Relaxed structures from a DFT study of W on Ag's site at the coherent twin boundary on (111) in Ag (Fm-3m)

They can include metastable forms and reference structures, such as a clean host or a free molecule. Learned potentials proposed many of the starting structures, and made any amorphous part.

A guest at one site (Ag167W, net moment 2.7 μB), relaxed in r2SCAN:
168
Lattice="8.7081 -5.0276 0 0 10.0552 0 0 0 33.2044" pbc="T T T"
Ag 5.806 -3.352 2.363
Ag 1.452 -0.838 2.359
Ag 4.353 -0.837 2.36
Ag 7.257 -0.839 2.36
Ag 0 1.677 2.359
Ag 2.902 1.675 2.363
Ag 5.807 1.677 2.36
Ag 1.451 4.188 2.36
Ag 4.355 4.19 2.36
Ag 7.256 4.189 2.359
Ag 0 6.704 2.363
Ag 2.902 6.704 2.36
Ag 7.263 -4.193 4.737
Ag 2.906 -1.678 4.728
Ag 5.803 -1.675 4.73
Ag 1.445 0.834 4.737
Ag 4.356 0.839 4.73
Ag 7.257 0.836 4.73
Ag 5.802 3.35 4.728
Ag 0 3.355 4.728
Ag 2.905 3.353 4.73
Ag 1.451 5.863 4.73
Ag 4.352 5.867 4.73
Ag 0 8.387 4.737
Ag 4.348 -2.51 7.104
Ag 7.26 -2.526 7.104
W 0 0 7.104
Ag 2.89 0.003 7.104
Ag 5.805 0 7.104
Ag 1.448 2.501 7.104
Ag 4.36 2.517 7.104
Ag 7.266 2.523 7.104
Ag 0 5.02 7.104
Ag 2.903 5.028 7.104
Ag 5.818 5.031 7.104
Ag 1.442 7.55 7.104
Ag 7.263 -4.193 9.471
Ag 2.906 -1.678 9.48
Ag 5.803 -1.675 9.478
Ag 1.445 0.834 9.471
Ag 4.356 0.839 9.478
Ag 7.257 0.836 9.478
Ag 5.802 3.35 9.48
Ag 0 3.355 9.48
Ag 2.905 3.353 9.478
Ag 1.451 5.863 9.478
Ag 4.352 5.867 9.478
Ag 0 8.387 9.471
Ag 5.806 -3.352 11.845
Ag 1.452 -0.838 11.85
Ag 4.353 -0.837 11.848
Ag 7.257 -0.839 11.848
Ag 0 1.677 11.85
Ag 2.902 1.675 11.845
Ag 5.807 1.677 11.848
Ag 1.451 4.188 11.848
Ag 4.355 4.19 11.848
Ag 7.256 4.189 11.85
Ag 0 6.704 11.845
Ag 2.902 6.704 11.848
Ag 4.353 -2.513 14.222
Ag 7.256 -2.513 14.216
Ag 0 0 14.22
Ag 2.903 0 14.216
Ag 5.805 0 14.218
Ag 1.452 2.514 14.216
Ag 4.355 2.514 14.222
Ag 7.257 2.513 14.216
Ag 0 5.027 14.222
Ag 2.903 5.028 14.218
Ag 5.805 5.028 14.216
Ag 1.451 7.541 14.216
Ag 7.256 -4.189 16.588
Ag 2.901 -1.675 16.589
Ag 5.807 -1.676 16.589
Ag 1.452 0.838 16.588
Ag 4.353 0.837 16.589
Ag 7.256 0.839 16.589
Ag 0 3.35 16.589
Ag 2.901 3.352 16.589
Ag 5.807 3.353 16.589
Ag 1.452 5.867 16.589
Ag 4.355 5.864 16.589
Ag 0 8.379 16.588
Ag 5.806 -3.352 18.96
Ag 1.45 -0.837 18.961
Ag 4.354 -0.839 18.96
Ag 7.258 -0.837 18.96
Ag 0 1.675 18.961
Ag 2.903 1.676 18.96
Ag 5.804 1.677 18.96
Ag 1.45 4.19 18.96
Ag 4.354 4.188 18.96
Ag 7.258 4.19 18.961
Ag 0 6.704 18.96
Ag 2.904 6.705 18.96
Ag 4.354 -2.514 21.333
Ag 7.256 -2.513 21.331
Ag 0 0 21.333
Ag 2.903 0 21.331
Ag 5.805 0 21.329
Ag 1.452 2.514 21.331
Ag 4.354 2.514 21.333
Ag 7.256 2.513 21.331
Ag 0 5.028 21.333
Ag 2.903 5.028 21.329
Ag 5.805 5.028 21.331
Ag 1.452 7.541 21.331
Ag 7.257 -4.19 23.706
Ag 2.902 -1.675 23.706
Ag 5.806 -1.675 23.706
Ag 1.451 0.838 23.706
Ag 4.354 0.837 23.706
Ag 7.256 0.838 23.706
Ag 0 3.351 23.706
Ag 2.902 3.352 23.706
Ag 5.806 3.352 23.706
Ag 1.452 5.866 23.706
Ag 4.354 5.865 23.706
Ag 0 8.38 23.706
Ag 4.354 -2.514 26.08
Ag 7.256 -2.513 26.082
Ag 0 0 26.08
Ag 2.903 0 26.082
Ag 5.805 0 26.084
Ag 1.452 2.514 26.082
Ag 4.354 2.514 26.08
Ag 7.256 2.513 26.082
Ag 0 5.028 26.08
Ag 2.903 5.028 26.084
Ag 5.805 5.028 26.082
Ag 1.452 7.541 26.082
Ag 5.806 -3.352 28.453
Ag 1.45 -0.837 28.451
Ag 4.354 -0.839 28.453
Ag 7.258 -0.837 28.453
Ag 0 1.675 28.451
Ag 2.903 1.676 28.453
Ag 5.804 1.677 28.453
Ag 1.45 4.19 28.453
Ag 4.354 4.188 28.453
Ag 7.258 4.19 28.451
Ag 0 6.704 28.453
Ag 2.904 6.705 28.453
Ag 7.256 -4.189 30.825
Ag 2.901 -1.675 30.824
Ag 5.807 -1.676 30.824
Ag 1.452 0.838 30.825
Ag 4.353 0.837 30.824
Ag 7.256 0.839 30.824
Ag 0 3.35 30.824
Ag 2.901 3.352 30.824
Ag 5.807 3.353 30.824
Ag 1.452 5.867 30.824
Ag 4.355 5.864 30.824
Ag 0 8.379 30.825
Ag 4.353 -2.513 33.19
Ag 7.256 -2.513 33.197
Ag 0 0 33.193
Ag 2.903 0 33.197
Ag 5.805 0 33.195
Ag 1.452 2.514 33.197
Ag 4.355 2.514 33.19
Ag 7.257 2.513 33.197
Ag 0 5.027 33.19
Ag 2.903 5.028 33.195
Ag 5.805 5.028 33.197
Ag 1.451 7.541 33.197

A guest at one site (Ag167W, net moment 2.6 μB), relaxed in r2SCAN:
168
Lattice="8.7081 -5.0276 0 0 10.0552 0 0 0 33.2044" pbc="T T T"
Ag 1.451 -0.831 2.37
Ag 4.361 -0.842 2.354
Ag 7.257 -0.837 2.361
Ag 0.006 1.672 2.37
Ag 2.897 1.672 2.37
Ag 5.806 1.675 2.361
Ag 8.707 1.676 2.361
Ag 1.451 4.198 2.354
Ag 4.353 4.191 2.361
Ag 7.25 4.186 2.354
Ag 2.904 6.704 2.361
Ag 5.805 6.702 2.361
Ag 7.271 -4.19 4.729
Ag 2.896 -1.664 4.729
Ag 5.805 -1.676 4.729
W 1.451 0.838 4.728
Ag 4.34 0.838 4.729
Ag 7.257 0.838 4.729
Ag 0.007 3.34 4.729
Ag 2.896 3.34 4.729
Ag 5.805 3.352 4.729
Ag 1.451 5.866 4.729
Ag 4.354 5.866 4.729
Ag 0.007 8.391 4.729
Ag 4.353 -2.514 7.102
Ag 7.25 -2.51 7.109
Ag 0.008 0.004 7.093
Ag 2.895 0.004 7.093
Ag 5.805 0.001 7.102
Ag 1.451 2.505 7.093
Ag 4.361 2.518 7.109
Ag 7.258 2.514 7.102
Ag -0.001 5.027 7.102
Ag 2.903 5.027 7.102
Ag 5.806 5.029 7.102
Ag 1.451 7.533 7.109
Ag 2.905 -1.675 9.48
Ag 5.805 -1.676 9.473
Ag 1.451 0.838 9.476
Ag 4.354 0.835 9.48
Ag 7.257 0.838 9.473
Ag 0.002 3.353 9.48
Ag 2.9 3.353 9.48
Ag 5.806 3.352 9.473
Ag 8.706 3.353 9.48
Ag 1.451 5.865 9.473
Ag 4.354 5.866 9.473
Ag 7.256 5.863 9.48
Ag 5.803 -3.35 11.846
Ag 1.451 -0.838 11.846
Ag 7.254 -0.837 11.846
Ag 0 1.676 11.846
Ag 2.903 1.676 11.846
Ag 5.808 1.678 11.846
Ag 4.357 4.191 11.846
Ag 0 6.7 11.846
Ag 2.902 6.7 11.846
Ag 4.354 -0.838 11.851
Ag 1.451 4.19 11.851
Ag 7.257 4.19 11.851
Ag 7.257 -2.514 14.216
Ag 0 0 14.218
Ag 2.903 0 14.218
Ag 5.805 0.002 14.219
Ag 8.707 -0.002 14.219
Ag 1.451 2.514 14.218
Ag 4.353 2.513 14.216
Ag 7.259 2.513 14.219
Ag 2.904 5.026 14.219
Ag 5.806 5.03 14.219
Ag 1.451 7.542 14.216
Ag 4.352 7.541 14.219
Ag 7.258 -4.189 16.591
Ag 2.902 -1.675 16.591
Ag 5.806 -1.676 16.586
Ag 1.451 0.838 16.587
Ag 4.353 0.838 16.591
Ag 7.257 0.838 16.591
Ag 0 3.351 16.591
Ag 2.903 3.351 16.591
Ag 5.805 3.352 16.586
Ag 1.451 5.866 16.586
Ag 4.354 5.866 16.591
Ag 0.001 8.38 16.591
Ag 5.806 -3.351 18.961
Ag 1.451 -0.836 18.961
Ag 4.355 -0.839 18.961
Ag 7.256 -0.839 18.961
Ag 0.001 1.675 18.961
Ag 2.901 1.675 18.961
Ag 5.805 1.677 18.961
Ag 1.451 4.191 18.961
Ag 4.354 4.189 18.961
Ag 7.255 4.189 18.961
Ag 0.001 6.704 18.961
Ag 2.902 6.704 18.961
Ag 4.354 -2.514 21.332
Ag 7.258 -2.515 21.332
Ag 0 0 21.332
Ag 2.903 0 21.332
Ag 5.806 0 21.332
Ag 1.451 2.514 21.332
Ag 4.353 2.513 21.332
Ag 7.257 2.513 21.332
Ag -0.001 5.028 21.332
Ag 2.903 5.028 21.332
Ag 5.805 5.028 21.332
Ag 1.451 7.543 21.332
Ag 7.256 -4.19 23.708
Ag 2.903 -1.676 23.708
Ag 5.806 -1.676 23.705
Ag 1.451 0.838 23.705
Ag 4.355 0.838 23.708
Ag 7.257 0.838 23.71
Ag 0 3.353 23.708
Ag 2.903 3.353 23.708
Ag 5.805 3.351 23.705
Ag 1.451 5.867 23.705
Ag 4.354 5.866 23.71
Ag -0.001 8.379 23.708
Ag 4.356 -2.513 26.083
Ag 7.257 -2.514 26.082
Ag 0.001 0.001 26.082
Ag 2.902 0.001 26.082
Ag 5.805 -0.002 26.083
Ag 1.451 2.513 26.082
Ag 4.354 2.514 26.082
Ag 7.255 2.515 26.083
Ag 0.002 5.028 26.083
Ag 2.901 5.028 26.083
Ag 5.806 5.026 26.083
Ag 1.451 7.542 26.082
Ag 5.806 -3.353 28.453
Ag 1.451 -0.838 28.455
Ag 4.352 -0.837 28.454
Ag 7.258 -0.838 28.453
Ag 0 1.676 28.455
Ag 2.903 1.676 28.455
Ag 5.804 1.674 28.453
Ag 1.451 4.188 28.454
Ag 4.352 4.19 28.453
Ag 7.258 4.191 28.454
Ag -0.001 6.705 28.453
Ag 2.903 6.705 28.453
Ag 7.256 -4.189 30.827
Ag 2.903 -1.676 30.827
Ag 5.804 -1.675 30.82
Ag 1.451 0.838 30.824
Ag 4.354 0.838 30.827
Ag 7.257 0.838 30.824
Ag 0 3.352 30.827
Ag 2.903 3.352 30.827
Ag 5.806 3.352 30.82
Ag 1.451 5.864 30.82
Ag 4.354 5.866 30.824
Ag 0 8.379 30.827
Ag 4.353 -2.514 33.193
Ag 7.257 -2.514 33.198
Ag 0 0 33.195
Ag 2.903 0 33.195
Ag 5.805 0 33.193
Ag 1.451 2.514 33.195
Ag 4.353 2.513 33.198
Ag 7.257 2.514 33.193
Ag 0 5.027 33.193
Ag 2.903 5.027 33.193
Ag 5.806 5.028 33.193
Ag 1.451 7.542 33.198

A guest at one site (Ag167W, net moment 2.6 μB), relaxed in r2SCAN:
168
Lattice="8.7081 -5.0276 0 0 10.0552 0 0 0 33.2044" pbc="T T T"
Ag 2.903 0.007 0
Ag 1.458 2.51 0
Ag 4.348 2.51 0
Ag 5.805 -3.352 2.359
Ag 1.458 -0.826 2.359
Ag 4.347 -0.826 2.359
Ag 7.257 -0.838 2.359
Ag 0.014 1.676 2.359
W 2.903 1.676 2.358
Ag 5.792 1.676 2.359
Ag 1.458 4.178 2.359
Ag 4.347 4.178 2.359
Ag 7.257 4.19 2.359
Ag 0 6.703 2.359
Ag 2.903 6.703 2.359
Ag 7.256 -4.188 4.727
Ag 5.805 -1.677 4.727
Ag 8.701 -1.672 4.734
Ag 1.458 0.842 4.717
Ag 4.348 0.842 4.717
Ag 7.257 0.839 4.727
Ag 2.903 3.344 4.717
Ag 5.812 3.356 4.734
Ag 1.45 5.866 4.727
Ag 4.355 5.866 4.727
Ag 0.001 8.378 4.727
Ag 2.903 8.371 4.734
Ag 4.354 -2.513 7.103
Ag 7.257 -2.514 7.103
Ag 0.001 0.001 7.098
Ag 2.903 0.001 7.102
Ag 5.804 0.001 7.098
Ag 1.452 2.514 7.102
Ag 4.354 2.514 7.102
Ag 7.256 2.513 7.103
Ag 0.001 5.027 7.103
Ag 2.903 5.026 7.098
Ag 5.805 5.027 7.103
Ag 1.451 7.542 7.103
Ag 5.807 -1.677 9.477
Ag 8.707 -1.675 9.477
Ag 1.451 0.838 9.475
Ag 4.354 0.838 9.475
Ag 7.259 0.837 9.477
Ag 2.903 3.352 9.475
Ag 5.806 3.352 9.477
Ag 8.707 3.35 9.477
Ag 1.451 5.868 9.477
Ag 4.355 5.868 9.477
Ag 7.255 5.865 9.477
Ag 2.903 8.378 9.477
Ag 1.452 -0.838 11.846
Ag 4.354 -0.838 11.846
Ag 7.256 -0.838 11.846
Ag 0 1.676 11.846
Ag 2.903 1.676 11.847
Ag 5.805 1.676 11.846
Ag 1.451 4.189 11.846
Ag 4.354 4.189 11.846
Ag 7.257 4.19 11.846
Ag 2.903 6.703 11.846
Ag 5.805 -3.352 11.852
Ag 0 6.703 11.852
Ag 4.353 -2.513 14.219
Ag 7.258 -2.513 14.219
Ag 0.001 0 14.218
Ag 2.903 0 14.219
Ag 5.805 0 14.218
Ag 1.452 2.514 14.219
Ag 4.354 2.514 14.219
Ag 7.256 2.515 14.219
Ag 0 5.026 14.219
Ag 2.903 5.027 14.218
Ag 5.806 5.026 14.219
Ag 1.453 7.542 14.219
Ag 7.257 -4.19 16.589
Ag 5.805 -1.675 16.589
Ag 8.707 -1.675 16.591
Ag 1.452 0.839 16.59
Ag 4.353 0.839 16.59
Ag 7.256 0.837 16.589
Ag 2.903 3.351 16.59
Ag 5.807 3.353 16.591
Ag 1.452 5.865 16.589
Ag 4.353 5.865 16.589
Ag 0 8.38 16.589
Ag 2.903 8.378 16.591
Ag 5.805 -3.352 18.961
Ag 1.451 -0.837 18.961
Ag 4.354 -0.837 18.961
Ag 7.257 -0.838 18.961
Ag 0 1.676 18.961
Ag 2.903 1.676 18.961
Ag 5.805 1.676 18.961
Ag 1.452 4.189 18.961
Ag 4.354 4.189 18.961
Ag 7.257 4.19 18.961
Ag 0 6.703 18.961
Ag 2.903 6.703 18.961
Ag 4.354 -2.513 21.333
Ag 7.257 -2.514 21.333
Ag 2.903 0.001 21.332
Ag 5.807 -0.001 21.332
Ag 1.452 2.513 21.332
Ag 4.353 2.513 21.332
Ag 7.256 2.514 21.333
Ag 0 5.027 21.333
Ag 2.903 5.029 21.332
Ag 5.805 5.027 21.333
Ag 8.707 5.027 21.332
Ag 1.452 7.542 21.333
Ag 2.903 -1.675 23.708
Ag 5.807 -1.675 23.708
Ag 1.452 0.838 23.707
Ag 4.353 0.838 23.707
Ag 7.257 0.836 23.708
Ag 0.001 3.351 23.708
Ag 2.903 3.351 23.707
Ag 5.805 3.351 23.708
Ag 8.706 3.353 23.708
Ag 1.453 5.866 23.708
Ag 4.352 5.866 23.708
Ag 7.257 5.864 23.708
Ag 4.355 -2.512 26.083
Ag 7.258 -2.515 26.083
Ag 0.001 0.001 26.083
Ag 2.903 0 26.085
Ag 5.804 0.001 26.083
Ag 1.451 2.514 26.085
Ag 4.354 2.514 26.085
Ag 7.256 2.512 26.083
Ag 0.002 5.028 26.083
Ag 2.903 5.026 26.083
Ag 5.804 5.028 26.083
Ag 1.45 7.543 26.083
Ag 7.256 -0.837 28.45
Ag 7.258 4.19 28.45
Ag 2.903 6.702 28.45
Ag 5.805 -3.352 28.453
Ag 1.451 -0.838 28.457
Ag 4.354 -0.838 28.457
Ag 0 1.676 28.457
Ag 2.903 1.676 28.454
Ag 5.806 1.676 28.457
Ag 1.451 4.19 28.457
Ag 4.354 4.19 28.457
Ag 0 6.703 28.453
Ag 7.257 -4.189 30.823
Ag 2.903 -1.675 30.828
Ag 5.805 -1.676 30.823
Ag 1.451 0.838 30.825
Ag 4.354 0.838 30.825
Ag 7.256 0.838 30.823
Ag 0.001 3.351 30.828
Ag 2.903 3.352 30.825
Ag 5.805 3.351 30.828
Ag 1.451 5.865 30.823
Ag 4.354 5.865 30.823
Ag 0.001 8.379 30.823
Ag 4.355 -2.514 33.194
Ag 7.256 -2.515 33.194
Ag 5.813 -0.004 33.188
Ag 7.257 2.513 33.194
Ag 0.001 5.029 33.194
Ag 2.903 5.036 33.188
Ag 5.805 5.029 33.194
Ag 8.701 5.023 33.188
Ag 1.45 7.541 33.194

A guest at one site (Ag167W, net moment 2.5 μB), relaxed in r2SCAN:
168
Lattice="8.7081 -5.0276 0 0 10.0552 0 0 0 33.2044" pbc="T T T"
Ag 1.445 -0.834 2.346
Ag 0 1.669 2.346
Ag 7.263 4.193 2.346
Ag 5.798 -3.348 2.363
Ag 4.355 -0.837 2.357
Ag 7.255 -0.838 2.357
Ag 2.91 1.68 2.363
Ag 5.806 1.675 2.357
Ag 1.453 4.19 2.357
Ag 4.353 4.191 2.357
Ag 0 6.695 2.363
Ag 2.902 6.702 2.357
Ag 7.257 -4.19 4.726
Ag 2.902 -1.675 4.723
Ag 5.806 -1.676 4.729
Ag 1.451 0.838 4.726
Ag 4.354 0.837 4.729
Ag 7.256 0.838 4.729
Ag 0 3.351 4.723
Ag 2.902 3.352 4.729
Ag 5.806 3.352 4.723
Ag 1.452 5.866 4.729
Ag 4.354 5.865 4.729
Ag 0 8.379 4.726
Ag 4.356 -2.515 7.106
Ag 7.257 -2.513 7.098
Ag 0 0 7.102
Ag 2.903 -0.001 7.098
Ag 5.805 0 7.103
Ag 1.451 2.514 7.098
Ag 4.352 2.513 7.106
Ag 7.256 2.514 7.098
Ag 0 5.03 7.106
Ag 2.903 5.028 7.103
Ag 5.805 5.027 7.098
Ag 1.452 7.541 7.098
Ag 7.256 -4.189 9.475
Ag 2.902 -1.676 9.474
Ag 5.808 -1.676 9.479
Ag 1.452 0.838 9.475
Ag 4.353 0.836 9.479
Ag 7.256 0.84 9.479
Ag 0 3.351 9.474
Ag 2.9 3.351 9.479
Ag 5.806 3.352 9.474
Ag 1.452 5.868 9.479
Ag 4.355 5.864 9.479
Ag 0 8.379 9.475
Ag 5.806 -3.352 11.849
Ag 1.451 -0.838 11.847
Ag 4.353 -0.84 11.848
Ag 7.259 -0.838 11.848
Ag 0 1.675 11.847
Ag 2.902 1.676 11.849
Ag 5.804 1.678 11.848
Ag 1.449 4.19 11.848
Ag 4.355 4.188 11.848
Ag 7.257 4.19 11.847
Ag 0 6.704 11.849
Ag 2.904 6.705 11.848
Ag 4.354 -2.514 14.222
Ag 7.257 -2.513 14.219
Ag 0 0 14.22
Ag 2.903 0 14.219
Ag 5.805 0 14.216
Ag 1.451 2.514 14.219
Ag 4.354 2.514 14.222
Ag 7.256 2.514 14.219
Ag 0 5.027 14.222
Ag 2.903 5.028 14.216
Ag 5.805 5.027 14.219
Ag 1.452 7.541 14.219
Ag 7.257 -4.19 16.59
Ag 2.902 -1.675 16.591
Ag 5.806 -1.675 16.59
Ag 1.451 0.838 16.59
Ag 4.354 0.837 16.59
Ag 7.256 0.838 16.59
Ag 0 3.35 16.591
Ag 2.902 3.352 16.59
Ag 5.807 3.352 16.591
Ag 1.452 5.866 16.59
Ag 4.354 5.865 16.59
Ag 0 8.38 16.59
Ag 5.804 -3.351 18.96
Ag 1.45 -0.837 18.962
Ag 4.353 -0.839 18.962
Ag 7.258 -0.838 18.962
Ag 0 1.674 18.962
Ag 2.905 1.677 18.96
Ag 5.805 1.677 18.962
Ag 1.45 4.19 18.962
Ag 4.355 4.189 18.962
Ag 7.258 4.191 18.962
Ag 0 6.701 18.96
Ag 2.903 6.704 18.962
Ag 4.354 -2.514 21.336
Ag 7.257 -2.515 21.331
Ag 0 0 21.337
Ag 2.902 0.001 21.331
Ag 5.805 0 21.332
Ag 1.451 2.513 21.331
Ag 4.354 2.514 21.336
Ag 7.258 2.514 21.331
Ag 0 5.027 21.336
Ag 2.903 5.028 21.332
Ag 5.806 5.028 21.331
Ag 1.45 7.542 21.331
Ag 7.256 -4.189 23.711
Ag 2.901 -1.675 23.709
Ag 5.807 -1.676 23.708
Ag 1.452 0.838 23.711
Ag 4.353 0.837 23.708
Ag 7.256 0.839 23.708
Ag 0 3.35 23.709
Ag 2.901 3.352 23.708
Ag 5.807 3.353 23.709
Ag 1.452 5.867 23.708
Ag 4.355 5.864 23.708
Ag 0 8.379 23.711
Ag 4.353 -2.513 26.079
Ag 7.256 -2.514 26.087
Ag 0 0 26.084
Ag 2.903 0 26.087
Ag 5.805 0 26.083
Ag 1.452 2.514 26.087
Ag 4.355 2.514 26.079
Ag 7.257 2.513 26.087
Ag 0 5.027 26.079
Ag 2.903 5.028 26.083
Ag 5.805 5.028 26.087
Ag 1.451 7.541 26.087
Ag 5.806 -3.352 28.458
Ag 1.451 -0.838 28.455
Ag 4.354 -0.838 28.452
Ag 7.257 -0.838 28.452
Ag 0 1.676 28.455
Ag 2.902 1.675 28.458
Ag 5.806 1.676 28.452
Ag 1.452 4.189 28.452
Ag 4.354 4.19 28.452
Ag 7.257 4.19 28.455
Ag 0 6.704 28.458
Ag 2.902 6.703 28.452
Ag 7.263 -4.193 30.835
Ag 2.91 -1.68 30.818
Ag 5.806 -1.675 30.824
Ag 1.445 0.834 30.835
Ag 4.355 0.837 30.824
Ag 7.255 0.838 30.824
Ag 5.798 3.348 30.818
Ag 0 3.36 30.818
Ag 2.902 3.353 30.824
Ag 1.453 5.866 30.824
Ag 4.353 5.864 30.824
Ag 0 8.387 30.835
Ag 4.354 -2.514 33.193
Ag 7.264 -2.526 33.193
W 0 0 33.193
Ag 2.889 0 33.193
Ag 5.805 0 33.193
Ag 1.444 2.502 33.193
Ag 4.354 2.514 33.193
Ag 7.264 2.526 33.193
Ag 0 5.028 33.193
Ag 2.903 5.028 33.193
Ag 5.819 5.028 33.193
Ag 1.444 7.553 33.193
